Relaxed structures: Pm-3m TbMg(100) on P42/mnm CrO2(110)

5 cells of TbMg(100) on 4 of CrO2(110), with [02-1] along [1-12]; the film is strained by +4.0% and −2.7% in the plane and −0.6% along its normal. The learned potential PET-MAD placed the film on the substrate, for up to three pairs of terminations. DFT then relaxed up to 6 Å on each side of the interface, with the rest of the substrate held and the rest of the film rigid, and the same atoms of each slab alone.

The interface (32 Cr, 20 Mg, 64 O and 20 Tb atoms), relaxed in r2SCAN+rVV10:
136
Lattice="5.8283 6.2314 0 -5.8283 6.2314 0 0 0 40.32" pbc="T T F"
O 0 0 6.914
O -2.914 6.231 6.914
O 0 6.231 6.914
O 2.914 6.231 6.914
O -1.457 1.886 8.144
O 1.457 1.886 8.144
Cr -2.914 3.116 8.144
Cr 0 3.116 8.144
Cr 2.914 3.116 8.144
O -1.457 4.346 8.144
O 1.457 4.346 8.144
Cr -4.371 6.231 8.144
Cr -1.457 6.231 8.144
Cr 1.457 6.231 8.144
Cr 4.371 6.231 8.144
O -1.457 8.117 8.144
O 1.457 8.117 8.144
Cr 0 9.347 8.144
O -1.457 10.577 8.144
O 1.457 10.577 8.144
O 0 0 9.374
O -2.914 6.231 9.374
O 0 6.231 9.374
O 2.914 6.231 9.374
O -2.914 3.116 10.03
O 0 3.116 10.03
O 2.914 3.116 10.03
O 0 9.347 10.03
Cr 0 0 11.26
Cr -1.457 3.116 11.26
Cr 1.457 3.116 11.26
O -4.371 5.002 11.26
O -1.457 5.002 11.26
O 1.457 5.002 11.26
O 4.371 5.002 11.26
Cr -2.914 6.231 11.26
Cr 0 6.231 11.26
Cr 2.914 6.231 11.26
O -4.371 7.461 11.26
O -1.457 7.461 11.26
O 1.457 7.461 11.26
O 4.371 7.461 11.26
Cr -1.457 9.347 11.26
Cr 1.457 9.347 11.26
O -2.914 3.116 12.49
O 0 3.116 12.49
O 2.914 3.116 12.49
O 0 9.347 12.49
O 0 0 13.145
O -2.914 6.231 13.145
O 0 6.231 13.145
O 2.914 6.231 13.145
Cr -2.912 3.119 14.349
Cr 2.911 3.119 14.343
Cr -4.342 6.21 14.324
Cr 4.355 6.235 14.305
Cr -0.005 9.344 14.349
O -1.458 1.886 14.398
O 1.456 1.885 14.406
Cr 0.002 3.123 14.352
O -1.455 4.348 14.371
O 1.454 4.347 14.374
Cr -1.446 6.229 14.391
Cr 1.435 6.234 14.381
O -1.46 8.118 14.399
O 1.457 8.116 14.4
O -1.461 10.575 14.368
O 1.459 10.573 14.366
O 0.005 12.425 15.539
O -2.915 6.229 15.633
O 2.905 6.201 15.623
O 0.003 6.215 15.676
O -2.904 3.176 16.293
O -0.007 3.186 16.332
O 2.915 3.187 16.332
O -0.008 9.373 16.312
Cr -0.055 0.191 17.239
Cr 2.983 6.181 17.415
Cr 1.477 9.374 17.441
Cr -1.471 3.149 17.503
Cr 1.446 3.114 17.473
Cr -2.962 6.298 17.469
Cr -1.455 9.39 17.471
Cr 0.013 6.227 17.563
O -4.468 7.482 17.75
O 4.341 7.491 17.72
O -4.466 5.069 17.777
O 1.547 7.439 17.773
O -1.522 5.065 17.886
O -1.458 7.498 17.855
O 1.527 5.007 17.982
O 4.536 5.081 18.009
O -2.867 9.303 18.976
O 2.839 9.419 18.964
O -0.151 3.239 19.135
O 0.156 9.212 19.186
Tb 0.277 11.301 19.688
Tb 1.937 7.758 19.943
Tb 1.508 4.085 20.138
Tb -1.751 4.514 20.077
Tb -1.498 8.073 20.089
Mg -0.849 1.907 22.103
Mg 0.131 6.116 22.249
Mg -3.607 6.888 22.196
Mg 3.822 4.87 22.301
Mg 1.171 9.755 22.481
Tb 1.304 3.442 24.025
Tb -2.1 4.583 24.021
Tb 2.475 7.233 24.077
Tb -1.157 8.405 24.079
Tb 0.136 12.178 24.326
Mg -1.035 2.187 25.957
Mg 3.628 4.68 25.957
Mg 0.131 5.926 25.957
Mg -3.366 7.172 25.957
Mg 1.296 9.665 25.957
Tb 1.296 3.433 27.84
Tb -2.201 4.68 27.84
Tb 2.462 7.172 27.84
Tb -1.035 8.418 27.84
Tb 0.131 12.157 27.84
Mg -1.034 2.186 29.704
Mg 3.629 4.679 29.704
Mg 0.132 5.925 29.704
Mg -3.365 7.171 29.704
Mg 1.298 9.664 29.704
Tb 1.296 3.431 31.607
Tb -2.201 4.677 31.607
Tb 2.462 7.17 31.607
Tb -1.035 8.416 31.607
Tb 0.13 12.155 31.607
Mg -1.033 2.183 33.544
Mg 3.63 4.676 33.544
Mg 0.133 5.922 33.544
Mg -3.365 7.168 33.544
Mg 1.298 9.661 33.544

The strained slab of Pm-3m TbMg(100) alone (20 Mg and 20 Tb atoms), relaxed in r2SCAN+rVV10:
40
Lattice="5.8283 6.2314 0 -5.8283 6.2314 0 0 0 26.88" pbc="T T F"
Tb 1.403 3.411 6.978
Tb -2.094 4.657 6.978
Tb 2.569 7.149 6.978
Tb -0.928 8.396 6.978
Tb 0.238 12.135 6.978
Mg -0.928 2.164 8.746
Mg 3.735 4.657 8.746
Mg 0.238 5.903 8.746
Mg -3.259 7.149 8.746
Mg 1.404 9.642 8.746
Tb 1.403 3.411 10.573
Tb -2.094 4.657 10.573
Tb 2.569 7.149 10.573
Tb -0.928 8.396 10.573
Tb 0.238 12.135 10.573
Mg -0.928 2.164 12.448
Mg 3.735 4.657 12.448
Mg 0.238 5.903 12.448
Mg -3.259 7.149 12.448
Mg 1.404 9.642 12.448
Tb 1.404 3.41 14.33
Tb -2.093 4.657 14.33
Tb 2.569 7.149 14.33
Tb -0.928 8.396 14.33
Tb 0.238 12.134 14.33
Mg -0.926 2.164 16.195
Mg 3.736 4.656 16.195
Mg 0.239 5.902 16.195
Mg -3.258 7.149 16.195
Mg 1.405 9.641 16.195
Tb 1.403 3.408 18.098
Tb -2.094 4.655 18.098
Tb 2.569 7.147 18.098
Tb -0.928 8.393 18.098
Tb 0.238 12.132 18.098
Mg -0.926 2.16 20.034
Mg 3.737 4.653 20.034
Mg 0.24 5.899 20.034
Mg -3.257 7.146 20.034
Mg 1.405 9.638 20.034

The strained slab of Pm-3m TbMg(100) alone (20 Mg and 20 Tb atoms), relaxed in r2SCAN+rVV10:
40
Lattice="5.8283 6.2314 0 -5.8283 6.2314 0 0 0 26.88" pbc="T T F"
Mg -0.19 0.789 6.831
Mg 0.976 4.528 6.831
Mg -2.521 5.775 6.831
Mg 2.142 8.267 6.831
Mg -1.355 9.514 6.831
Tb -1.356 3.282 8.825
Tb 3.307 5.775 8.825
Tb -0.19 7.021 8.825
Tb -3.687 8.267 8.825
Tb 0.976 10.76 8.825
Mg -0.19 0.79 10.705
Mg 0.975 4.529 10.705
Mg -2.522 5.775 10.705
Mg 2.141 8.268 10.705
Mg -1.356 9.514 10.705
Tb -1.356 3.283 12.55
Tb 3.306 5.776 12.55
Tb -0.191 7.022 12.55
Tb -3.688 8.268 12.55
Tb 0.975 10.761 12.55
Mg -0.191 0.791 14.432
Mg 0.975 4.529 14.432
Mg -2.522 5.776 14.432
Mg 2.141 8.268 14.432
Mg -1.356 9.514 14.432
Tb -1.36 3.285 16.323
Tb 3.303 5.778 16.323
Tb -0.194 7.024 16.323
Tb -3.691 8.27 16.323
Tb 0.972 10.763 16.323
Mg -0.191 0.792 18.209
Mg 0.975 4.531 18.209
Mg -2.522 5.777 18.209
Mg 2.141 8.27 18.209
Mg -1.356 9.516 18.209
Tb -1.357 3.283 20.034
Tb 3.306 5.776 20.034
Tb -0.191 7.022 20.034
Tb -3.688 8.268 20.034
Tb 0.975 10.761 20.034
